Relaxed structures from a DFT study of a regular O atom near the interface of amorphous HfO2 on amorphous InGa3Zn2O8

They can include metastable forms and reference structures, such as a clean host or a free molecule. Learned potentials proposed many of the starting structures, and made any amorphous part.

A reaction's end (Ga30HHf40In10O160Zn20, charge +1), relaxed in HSE06:
261
Lattice="11 0 0 0 11 0 0 0 25.96" pbc="T T T"
O 8.161 1.357 0.017
Ga 0.766 4.853 0.041
O 6.131 8.461 0.018
O 0.635 1.359 0.459
Ga 1.788 9.366 0.531
O 0.608 7.976 0.678
O 4.297 10.971 0.675
O 4.44 5.777 0.822
O 10.206 5.808 0.859
O 3.394 8.44 0.94
Zn 4.769 1.875 1.018
In 9.749 2.433 1.124
O 7.766 9.789 1.331
O 1.704 5.502 1.614
Zn 7.319 0.715 1.693
O 7.231 5.948 1.696
Zn 7.012 7.944 1.732
In 9.832 9.838 1.839
Zn 5.648 4.672 2.048
Ga 4.489 9.698 2.04
O 1.022 10.331 1.958
H 1.608 4.642 2.071
Ga 1.419 1.335 2.173
O 6.054 2.733 2.203
Ga 0.254 6.901 2.24
O 3.203 1.893 2.289
O 0.651 3.089 2.431
O 9.42 7.77 2.4
O 9.327 0.839 2.485
O 8.791 3.664 2.511
In 3.364 6.741 2.504
Ga 8.89 5.511 2.565
O 5.214 8.042 2.853
O 5.849 0.008 2.956
O 1.598 7.804 3.146
O 4.259 4.96 3.51
O 10.588 5.68 3.511
O 3.367 10.037 3.489
Zn 7.424 2.861 3.589
Zn 3.167 3.304 3.565
Ga 1.484 9.624 3.733
Zn 4.135 0.784 3.783
Ga 0.297 4.067 3.964
O 1.191 0.77 4.079
O 10.305 9.698 4.055
O 8.165 6.088 4.274
In 10.092 0.821 4.519
In 9.092 7.968 4.507
Ga 6.801 10.629 4.476
O 1.975 4.363 4.728
Ga 5.435 7.891 4.702
O 7.116 8.861 4.676
O 3.451 7.043 4.872
O 8.029 0.969 4.951
O 10.324 2.958 5.056
O 6.612 3.576 5.131
O 3.664 2.033 5.16
Ga 3.544 5.26 5.3
Ga 7.216 5.217 5.548
O 1.628 9.386 5.606
O 5.833 6.415 5.705
O 5.829 0.269 5.914
In 1.891 1.206 6.042
Zn 5.059 2.938 6.192
Ga 2.784 8.137 6.177
O 9.774 7.887 6.449
O 4.616 8.716 6.367
O 10.818 0.354 6.579
Zn 0.001 9.35 6.692
Ga 7.441 1.125 6.759
Ga 10.479 3.405 6.827
O 4.099 4.553 6.899
Ga 4.787 10.396 7.131
O 1.089 2.638 7.323
O 10.556 5.147 7.318
O 7.947 5.215 7.263
O 3.07 0.039 7.386
Zn 5.695 7.232 7.426
O 6.31 2.326 7.571
O 9.091 2.352 7.57
Ga 9.141 6.625 7.63
O 2.091 7.432 7.712
O 8.319 10.774 7.748
Ga 9.902 0.679 8.2
O 7.437 7.673 8.199
Zn 0.948 5.912 8.292
O 5.834 10.445 8.6
In 7.692 3.63 8.676
O 0.449 9.801 8.657
Ga 4.218 4.684 8.837
Ga 7.476 9.43 8.846
O 4.577 6.677 8.907
Ga 2.227 10.356 8.906
Zn 1.802 2.665 9.036
Zn 5.486 1.555 9.207
O 3.794 2.878 9.171
O 10.225 6.911 9.216
Ga 2.883 7.408 9.46
O 6.03 4.647 9.589
O 2.402 5.474 9.607
O 3.499 9.2 9.557
O 1.97 0.786 9.978
O 9.914 1 10.025
Ga 10.749 8.703 10.014
O 7.197 2.074 10.083
O 8.965 9.339 10.108
In 6.332 6.652 10.219
O 8.873 4.177 10.435
O 6.437 8.841 10.464
O 1.376 7.845 10.603
Ga 9.571 5.876 10.679
Ga 4.884 9.893 10.695
O 4.848 0.709 10.791
O 1.131 3.159 10.761
Ga 8.319 0.955 11.011
Zn 0.494 0.449 11.131
In 3.331 1.996 11.225
O 8.167 6.878 11.155
Ga 1.854 4.808 11.421
Zn 7.263 3.496 11.569
O 3.548 4.021 11.694
O 10.982 5.33 11.696
Ga 7.967 8.826 11.665
O 0.095 9.595 11.841
O 5.097 6.669 11.885
In 10.297 3.15 12.042
O 7.702 10.697 12.192
O 4.528 9.364 12.392
O 8.38 2.112 12.496
Ga 4.739 5.053 12.543
Ga 1.146 8.029 12.494
O 0 1.288 12.812
O 2.114 6.313 12.824
O 2.821 0.943 12.928
O 6.236 4.111 12.989
Zn 5.71 8.059 13.197
O 1.28 3.716 13.338
O 7.613 8.255 13.349
O 10.603 7.406 13.412
Zn 10.393 10.415 13.459
Zn 3.454 10.212 13.629
O 9.711 4.196 13.819
Hf 0.252 5.517 13.877
Hf 7.42 0.797 14.087
Hf 1.57 1.934 14.106
O 2.114 8.607 14.055
O 4.299 5.228 14.382
Zn 8.928 7.472 14.519
O 5.734 2.013 14.715
Hf 3.182 6.912 14.712
O 8.931 10.676 14.718
O 4.925 7.924 14.966
Hf 5.735 4.001 15.055
O 0.535 10.781 15.055
O 8.477 2.122 15.335
O 6.13 10.604 15.263
O 1.659 5.671 15.369
O 3.035 2.429 15.498
O 3.297 10.566 15.527
O 7.323 5.038 15.614
O 10.076 5.933 15.621
O 0.409 2.178 15.76
Hf 9.133 4.076 15.816
Hf 9.945 0.833 16.103
Hf 4.603 0.965 16.108
O 7.955 7.874 16.145
Hf 1.57 9.438 16.147
Hf 6.164 8.84 16.42
O 2.71 7.666 16.596
O 10.995 8.091 16.708
O 5.405 3.943 17.046
O 10.948 4.095 17.066
Hf 0.669 6.181 17.079
Hf 1.825 2.969 17.151
O 10.097 10.361 17.491
O 5.946 1.195 17.608
O 5.484 7.17 17.557
O 8.439 4.256 17.737
Hf 9.127 8.47 17.731
Hf 6.836 5.593 17.813
O 9.525 1.812 17.881
O 3.496 1.852 17.879
O 4.934 9.698 17.906
O 7.481 9.666 17.891
O 2.153 10.054 17.894
O 2.165 4.81 18.009
Hf 3.679 8.064 18.43
O 1.058 1.753 18.556
O 8.229 6.823 18.69
Hf 5.264 2.812 18.799
Hf 10.047 3.624 18.91
O 10.742 5.739 18.92
O 1.648 7.49 18.985
Hf 10.05 0.39 19.247
Hf 6.382 10.904 19.19
Hf 2.668 0.47 19.299
O 6.091 4.723 19.447
O 10.116 8.406 19.539
O 3.825 6.422 19.657
O 6.892 2.077 19.81
Hf 1.761 5.598 19.909
O 4.617 0.912 19.98
O 3.262 9.395 20.086
O 8.328 10.787 20.098
O 0.766 10.762 20.159
O 0.733 3.867 20.322
O 8.871 4.5 20.319
O 9.881 2.045 20.44
O 4.178 3.417 20.435
Hf 9.434 6.49 20.447
Hf 0.945 8.751 20.488
O 6.108 9.71 20.888
O 2.369 1.543 21.131
Hf 4.708 5.308 21.167
Hf 7.536 3.272 21.273
O 0.379 6.77 21.268
O 8.034 7.668 21.346
Hf 0.574 2.24 21.501
O 2.638 5.582 21.735
Hf 8.052 9.619 21.775
Hf 4.355 9.034 21.866
O 10.22 9.479 21.889
Hf 4.2 1.98 21.988
O 6.587 4.91 22.004
O 5.241 7.159 22.028
O 2.26 8.426 22.119
O 6.194 2.144 22.537
O 4.262 10.946 22.542
O 9.064 5.723 22.563
O 8.664 2.739 22.886
O 4.194 3.946 22.895
Hf 7.169 6.689 22.965
Hf 1.61 6.762 23.041
O 0.496 3.407 23.111
O 0.406 0.908 23.232
O 7.022 8.755 23.416
O 8.63 10.702 23.488
Hf 10.621 10.135 23.695
Hf 9.668 4.256 23.762
O 0.299 8.203 23.905
O 3.171 1.697 24.03
O 4.168 8.898 24.027
Hf 7.069 2.204 24.424
O 0.228 5.771 24.416
O 3.038 6.314 24.425
O 5.728 5.944 24.526
Hf 3.945 10.846 24.567
O 6.105 0.283 24.731
Hf 1.272 2.107 24.679
Hf 4.095 4.445 24.757
O 8.307 6.896 24.792
O 8.005 3.992 24.948
O 1.922 10.37 24.984
Hf 7.476 9.848 25.102
Hf 10.162 7.366 25.331
O 5.394 2.993 25.404
O 2.26 3.817 25.436
Hf 4.539 7.429 25.368
O 10.621 3.434 25.482
O 9.63 9.443 25.498
Zn 7.264 5.53 25.783

A reaction's end (Ga30HHf40In10O160Zn20, charge +1), relaxed in HSE06:
261
Lattice="11 0 0 0 11 0 0 0 25.96" pbc="T T T"
O 6.159 8.445 0.034
Ga 0.868 4.857 0.153
O 0.634 1.321 0.351
Ga 1.757 9.4 0.564
O 4.234 0.005 0.69
O 4.463 5.746 0.807
O 10.172 5.905 0.917
O 0.312 8.251 0.906
O 3.37 8.454 0.934
Zn 4.74 1.901 1.019
In 9.763 2.421 1.089
O 7.707 9.975 1.244
Zn 7.281 0.848 1.645
O 1.721 5.646 1.578
O 7.134 5.851 1.678
Zn 7.022 7.994 1.735
In 9.764 9.805 1.786
Zn 5.658 4.573 2.012
O 1.11 10.435 1.978
Ga 1.424 1.326 2.095
Ga 4.437 9.729 2.064
O 6.23 2.636 2.162
Ga 0.451 6.837 2.222
O 3.173 2.007 2.292
O 0.49 2.939 2.364
O 8.902 7.817 2.372
O 9.299 0.849 2.478
Ga 8.835 5.739 2.475
In 3.369 6.662 2.476
O 8.988 3.814 2.642
O 5.78 0.012 2.949
O 5.178 8.034 2.9
O 1.696 7.868 3.136
O 4.287 4.878 3.518
O 10.511 5.9 3.532
O 3.375 10.087 3.543
Zn 7.543 2.926 3.612
Zn 2.912 3.432 3.571
Ga 10.815 4.034 3.683
Ga 1.5 9.664 3.738
Zn 4.08 0.873 3.752
O 10.328 9.641 3.934
O 1.182 0.76 4.12
O 8.101 6.127 4.304
Ga 6.779 10.717 4.429
In 10.092 0.791 4.481
In 9.146 7.944 4.487
O 1.517 4.309 4.582
H 1.692 5.25 4.728
Ga 5.605 8.033 4.681
O 7.186 8.97 4.75
O 8.026 0.992 4.959
O 10.125 2.945 5.025
O 3.069 6.641 4.991
O 3.575 2.114 5.136
O 6.528 3.633 5.072
Ga 4.253 5.333 5.345
Ga 7.277 5.187 5.572
O 5.795 6.43 5.636
O 1.608 9.314 5.608
O 5.778 0.302 5.882
In 1.874 1.176 6.049
Ga 2.684 7.971 6.131
Zn 5.061 2.771 6.184
O 4.563 8.635 6.242
O 9.779 7.878 6.449
O 10.799 0.321 6.57
Zn 0.019 9.323 6.734
Ga 7.468 1.083 6.772
Ga 10.476 3.398 6.761
O 4.272 4.463 6.933
Ga 4.751 10.332 7.043
O 1.074 2.634 7.297
O 10.544 5.132 7.305
O 7.926 5.207 7.285
Zn 5.668 7.28 7.434
O 3.062 10.997 7.369
O 6.341 2.289 7.564
O 9.106 2.34 7.578
Ga 9.156 6.61 7.627
O 2.045 7.44 7.762
O 8.329 10.753 7.766
Ga 9.914 0.669 8.205
O 7.424 7.662 8.153
Zn 0.943 5.879 8.297
O 5.817 10.366 8.5
In 7.708 3.59 8.693
O 0.444 9.792 8.675
Ga 7.469 9.405 8.833
Ga 4.257 4.629 8.858
O 4.581 6.643 8.889
Ga 2.237 10.317 8.904
Zn 1.788 2.648 9.02
Zn 5.494 1.479 9.173
O 3.794 2.832 9.162
O 10.217 6.887 9.217
Ga 2.87 7.366 9.475
O 6.047 4.611 9.629
O 2.412 5.438 9.607
O 3.495 9.156 9.574
O 1.971 0.762 9.957
O 9.914 0.981 10.032
Ga 10.746 8.685 10.026
O 7.186 2.029 10.08
O 8.956 9.309 10.103
In 6.323 6.626 10.228
O 8.872 4.149 10.442
O 6.431 8.824 10.449
O 1.364 7.815 10.615
O 4.838 0.652 10.75
Ga 9.569 5.852 10.683
Ga 4.864 9.84 10.72
O 1.13 3.131 10.75
Ga 8.32 0.928 11.017
Zn 0.503 0.437 11.128
O 8.159 6.858 11.14
In 3.338 1.964 11.204
Ga 1.854 4.769 11.433
Zn 7.242 3.468 11.564
O 3.56 3.992 11.68
O 10.982 5.304 11.693
Ga 7.962 8.807 11.665
O 0.095 9.583 11.842
O 5.081 6.655 11.884
In 10.29 3.132 12.042
O 7.699 10.671 12.196
O 4.536 9.339 12.42
O 8.369 2.093 12.494
Ga 4.729 5.035 12.548
Ga 1.144 8.01 12.502
O 0.001 1.275 12.806
O 2.117 6.293 12.828
O 2.825 0.924 12.916
O 6.234 4.103 12.988
Zn 5.717 8.026 13.218
O 1.292 3.7 13.322
O 7.618 8.219 13.344
O 10.6 7.383 13.404
Zn 10.398 10.407 13.461
Zn 3.451 10.197 13.643
O 9.72 4.177 13.82
Hf 0.257 5.5 13.879
Hf 7.417 0.786 14.095
Hf 1.575 1.918 14.104
O 2.109 8.594 14.059
O 4.301 5.219 14.385
Zn 8.929 7.447 14.532
O 5.732 2.007 14.72
Hf 3.18 6.904 14.722
O 8.937 10.671 14.717
O 4.924 7.911 14.979
Hf 5.744 3.996 15.06
O 0.55 10.793 15.051
O 8.47 2.116 15.334
O 6.13 10.596 15.265
O 1.661 5.656 15.373
O 3.03 2.416 15.498
O 3.297 10.557 15.534
O 7.333 5.034 15.607
O 10.079 5.926 15.617
O 0.399 2.197 15.745
Hf 9.139 4.067 15.821
Hf 9.95 0.838 16.098
Hf 4.602 0.96 16.117
O 7.957 7.876 16.151
Hf 1.565 9.438 16.16
Hf 6.165 8.84 16.434
O 2.702 7.661 16.603
O 10.993 8.088 16.709
O 5.409 3.947 17.046
O 10.953 4.101 17.072
Hf 0.676 6.181 17.086
Hf 1.824 2.972 17.152
O 10.113 10.366 17.484
O 5.946 1.199 17.608
O 5.485 7.173 17.567
O 8.441 4.261 17.735
Hf 9.13 8.475 17.739
Hf 6.842 5.599 17.819
O 9.529 1.823 17.869
O 3.495 1.857 17.883
O 4.935 9.702 17.91
O 7.486 9.675 17.893
O 2.155 10.056 17.901
O 2.169 4.811 18.013
Hf 3.678 8.066 18.439
O 1.054 1.745 18.546
O 8.236 6.83 18.689
Hf 5.267 2.82 18.804
Hf 10.049 3.638 18.914
O 10.748 5.749 18.923
O 1.653 7.496 18.995
Hf 10.066 0.404 19.235
Hf 6.395 10.918 19.197
Hf 2.672 0.476 19.308
O 6.096 4.728 19.448
O 10.125 8.418 19.545
O 3.825 6.421 19.661
O 6.9 2.081 19.805
Hf 1.77 5.606 19.922
O 4.621 0.92 19.982
O 3.263 9.401 20.094
O 8.349 10.792 20.093
O 0.766 10.77 20.171
O 0.737 3.873 20.314
O 8.873 4.516 20.314
O 9.877 2.058 20.435
O 4.181 3.427 20.436
Hf 9.446 6.502 20.455
Hf 0.954 8.758 20.506
O 6.117 9.731 20.892
O 2.367 1.565 21.125
Hf 4.713 5.313 21.178
Hf 7.552 3.279 21.273
O 0.391 6.78 21.279
O 8.034 7.679 21.331
Hf 0.565 2.252 21.502
O 2.643 5.593 21.751
Hf 8.065 9.631 21.774
Hf 4.365 9.042 21.87
O 10.24 9.451 21.922
Hf 4.203 1.988 21.991
O 6.602 4.92 22.003
O 5.253 7.171 22.009
O 2.267 8.433 22.137
O 6.204 2.157 22.521
O 4.256 10.954 22.543
O 9.098 5.752 22.551
O 8.674 2.79 22.898
O 4.211 3.951 22.901
Hf 7.179 6.703 22.95
O 0.48 3.446 23.1
Hf 1.606 6.774 23.069
O 0.41 0.927 23.218
O 7.037 8.76 23.413
O 8.62 10.747 23.453
Hf 10.627 10.151 23.711
Hf 9.682 4.316 23.8
O 3.164 1.698 24.016
O 0.348 8.226 23.992
O 4.215 8.91 24.029
Hf 7.081 2.249 24.409
O 3.05 6.338 24.432
O 0.258 5.8 24.498
O 5.724 5.98 24.498
Hf 1.268 2.167 24.646
Hf 3.917 10.855 24.57
O 6.08 0.345 24.747
Hf 4.11 4.473 24.764
O 8.334 6.862 24.773
O 8.004 4.03 24.949
O 1.924 10.31 24.965
Hf 7.455 9.906 25.08
O 5.403 3.034 25.445
O 2.306 3.813 25.44
Hf 10.14 7.376 25.365
Hf 4.543 7.453 25.378
O 9.555 9.453 25.436
O 10.658 3.513 25.521
Zn 7.215 5.555 25.764
O 8.222 1.434 25.908

A reaction's end (Ga30HHf40In10O160Zn20, charge +1), relaxed in r2SCAN:
261
Lattice="11 0 0 0 11 0 0 0 25.96" pbc="T T T"
O 6.19 8.453 0.031
Ga 0.892 4.906 0.144
O 0.618 1.353 0.293
Ga 1.778 9.435 0.554
O 4.221 0.033 0.705
O 4.495 5.75 0.796
O 10.196 5.938 0.915
O 0.316 8.315 0.909
O 3.38 8.476 0.92
Zn 4.769 1.903 1.071
In 9.776 2.464 1.096
O 7.703 9.991 1.268
O 1.745 5.723 1.549
Zn 7.309 0.869 1.673
O 7.167 5.883 1.664
Zn 7.03 8.016 1.772
In 9.774 9.817 1.794
Ga 1.515 1.352 1.917
Zn 5.742 4.559 1.886
O 1.173 10.499 1.986
Ga 4.466 9.749 2.081
O 6.266 2.656 2.15
Ga 0.451 6.881 2.219
O 3.217 2.002 2.386
O 0.59 2.949 2.432
In 3.384 6.745 2.449
O 8.934 7.824 2.379
O 9.339 0.867 2.459
Ga 8.861 5.709 2.489
O 9.01 3.801 2.606
O 5.2 8.039 2.858
O 5.813 0.018 2.97
H 3.661 4.161 2.979
O 1.673 7.907 3.154
O 4.201 4.819 3.45
O 10.562 5.91 3.538
Zn 7.6 2.918 3.615
O 3.397 10.074 3.571
Ga 1.511 9.684 3.741
Ga 10.989 4.13 3.762
Zn 4.195 0.828 3.857
O 10.384 9.657 3.938
Zn 2.277 2.674 4.041
O 1.232 0.864 4.214
O 8.143 6.045 4.285
In 10.119 0.82 4.475
In 9.109 7.928 4.496
Ga 6.811 10.617 4.452
O 1.72 4.342 4.725
Ga 5.486 7.869 4.697
O 7.132 8.855 4.71
O 8.05 0.941 4.935
O 3.375 6.893 4.86
O 10.2 2.989 5.001
O 6.584 3.514 5.092
O 3.582 1.889 5.336
Ga 3.317 5.111 5.274
Ga 7.188 5.16 5.529
O 5.815 6.367 5.674
O 1.654 9.419 5.656
O 5.836 0.231 5.913
Ga 2.772 8.058 6.142
In 1.843 0.851 6.241
Zn 5.026 2.895 6.176
O 4.606 8.643 6.323
O 9.781 7.833 6.448
O 10.74 0.226 6.578
Ga 7.452 1.103 6.744
Ga 10.493 3.359 6.77
Zn 0.017 9.243 6.772
O 4.019 4.488 6.858
Ga 4.829 10.306 7.122
O 1.033 2.488 7.324
O 10.542 5.084 7.331
O 7.913 5.168 7.251
Zn 5.687 7.146 7.402
O 9.077 2.302 7.528
O 3.136 10.897 7.542
O 6.286 2.292 7.553
Ga 9.119 6.566 7.622
O 2.07 7.406 7.713
O 8.29 10.738 7.768
Ga 9.876 0.646 8.207
O 7.423 7.615 8.202
Zn 0.925 5.871 8.3
O 5.825 10.361 8.623
In 7.692 3.578 8.656
O 0.472 9.749 8.688
Ga 4.193 4.621 8.821
O 4.567 6.599 8.875
Ga 7.473 9.378 8.858
Zn 1.762 2.623 9.026
Ga 2.258 10.239 9.045
O 3.764 2.82 9.147
Zn 5.46 1.491 9.17
O 10.213 6.87 9.201
Ga 2.877 7.328 9.478
O 6.015 4.575 9.605
O 2.38 5.425 9.606
O 3.522 9.086 9.688
O 1.959 0.736 10.007
O 9.9 0.98 10.032
Ga 10.735 8.659 10.033
O 7.179 2.01 10.053
O 8.964 9.295 10.12
In 6.325 6.603 10.21
O 8.863 4.131 10.423
O 6.454 8.786 10.491
O 1.348 7.795 10.611
Ga 9.564 5.837 10.669
Ga 4.922 9.851 10.745
O 4.845 0.672 10.779
O 1.12 3.112 10.754
Ga 8.295 0.906 11.012
Zn 0.474 0.436 11.15
In 3.32 1.963 11.225
O 8.16 6.826 11.177
Ga 1.837 4.755 11.441
Zn 7.184 3.451 11.511
O 3.553 4.001 11.671
O 10.975 5.3 11.69
Ga 7.978 8.767 11.696
O 5.057 6.683 11.87
O 0.092 9.582 11.858
In 10.242 3.13 12.019
O 7.707 10.643 12.205
O 8.309 2.09 12.487
Ga 4.716 5.057 12.534
Ga 1.143 8.016 12.505
O 4.617 9.398 12.472
O 10.941 1.276 12.814
O 2.118 6.297 12.833
O 2.789 0.909 12.934
O 6.241 4.136 12.955
Zn 5.724 8.013 13.228
O 1.288 3.701 13.313
O 10.598 7.388 13.411
O 7.626 8.201 13.39
Zn 10.357 10.385 13.465
Zn 3.463 10.206 13.656
O 9.707 4.179 13.818
Hf 0.25 5.501 13.876
Hf 7.391 0.792 14.079
Hf 1.527 1.911 14.102
O 2.115 8.61 14.058
O 4.303 5.227 14.381
Zn 8.92 7.397 14.563
O 5.698 2.02 14.69
Hf 3.176 6.909 14.723
O 8.912 10.67 14.726
Hf 5.771 4.014 15.027
O 4.92 7.917 14.989
O 0.542 10.83 15.041
O 8.424 2.128 15.328
O 6.11 10.613 15.265
O 1.658 5.65 15.377
O 2.982 2.406 15.501
O 3.295 10.558 15.55
O 7.357 5.059 15.579
O 10.071 5.94 15.616
O 0.329 2.25 15.731
Hf 9.15 4.058 15.82
Hf 9.919 0.856 16.089
Hf 4.584 0.988 16.11
O 7.926 7.851 16.18
Hf 1.551 9.469 16.154
Hf 6.156 8.869 16.427
O 2.679 7.675 16.606
O 10.975 8.114 16.692
O 5.409 3.973 17.01
Hf 1.806 3.005 17.145
O 10.954 4.138 17.084
Hf 0.68 6.219 17.083
O 10.127 10.393 17.481
O 5.945 1.24 17.593
O 5.462 7.213 17.572
O 8.432 4.293 17.73
Hf 9.126 8.504 17.736
Hf 6.849 5.658 17.782
O 3.488 1.896 17.889
O 9.503 1.854 17.862
O 4.929 9.749 17.91
O 7.492 9.723 17.874
O 2.132 10.088 17.904
O 2.18 4.837 18.02
Hf 3.671 8.107 18.432
O 1.032 1.78 18.547
O 8.232 6.866 18.698
Hf 5.271 2.874 18.779
Hf 10.034 3.672 18.908
O 10.742 5.791 18.918
O 1.642 7.535 18.992
Hf 10.061 0.435 19.227
Hf 6.396 10.962 19.184
Hf 2.677 0.511 19.306
O 6.069 4.801 19.404
O 10.123 8.466 19.54
O 3.819 6.478 19.668
O 6.905 2.132 19.789
Hf 1.771 5.641 19.92
O 4.629 0.954 19.982
O 3.255 9.45 20.091
O 8.344 10.833 20.094
O 0.758 10.822 20.19
O 0.728 3.911 20.312
O 8.861 4.557 20.305
O 9.845 2.098 20.436
O 4.183 3.464 20.42
Hf 9.449 6.535 20.454
Hf 0.955 8.799 20.503
O 6.114 9.759 20.88
O 2.374 1.607 21.118
Hf 4.731 5.346 21.153
Hf 7.59 3.281 21.28
O 0.392 6.819 21.282
O 8.034 7.715 21.323
Hf 0.56 2.278 21.477
O 2.65 5.614 21.749
Hf 8.058 9.67 21.775
Hf 4.367 9.073 21.86
O 10.232 9.477 21.925
Hf 4.22 2.023 21.974
O 6.623 4.937 21.976
O 5.261 7.199 22.008
O 2.277 8.469 22.136
O 6.223 2.168 22.521
O 9.108 5.773 22.537
O 4.26 10.985 22.534
O 8.704 2.806 22.918
O 4.239 3.983 22.893
Hf 7.187 6.728 22.934
O 0.491 3.485 23.082
Hf 1.623 6.803 23.064
O 0.418 0.957 23.194
O 7.041 8.788 23.419
O 8.613 10.797 23.45
Hf 10.623 10.19 23.707
Hf 9.688 4.356 23.808
O 3.18 1.743 23.999
O 0.367 8.271 23.997
O 4.227 8.944 24.03
Hf 7.099 2.264 24.419
O 3.066 6.361 24.428
O 0.272 5.836 24.484
O 5.748 6.003 24.482
Hf 1.283 2.22 24.593
Hf 3.932 10.895 24.563
O 8.364 6.88 24.749
O 6.071 0.369 24.754
Hf 4.133 4.492 24.763
O 8.011 4.055 24.962
O 1.936 10.358 24.961
Hf 7.458 9.938 25.093
O 2.324 3.839 25.444
Hf 10.155 7.414 25.361
Hf 4.567 7.48 25.363
O 9.549 9.484 25.431
O 5.417 3.05 25.466
O 10.678 3.556 25.525
Zn 7.24 5.606 25.75
O 8.235 1.428 25.904
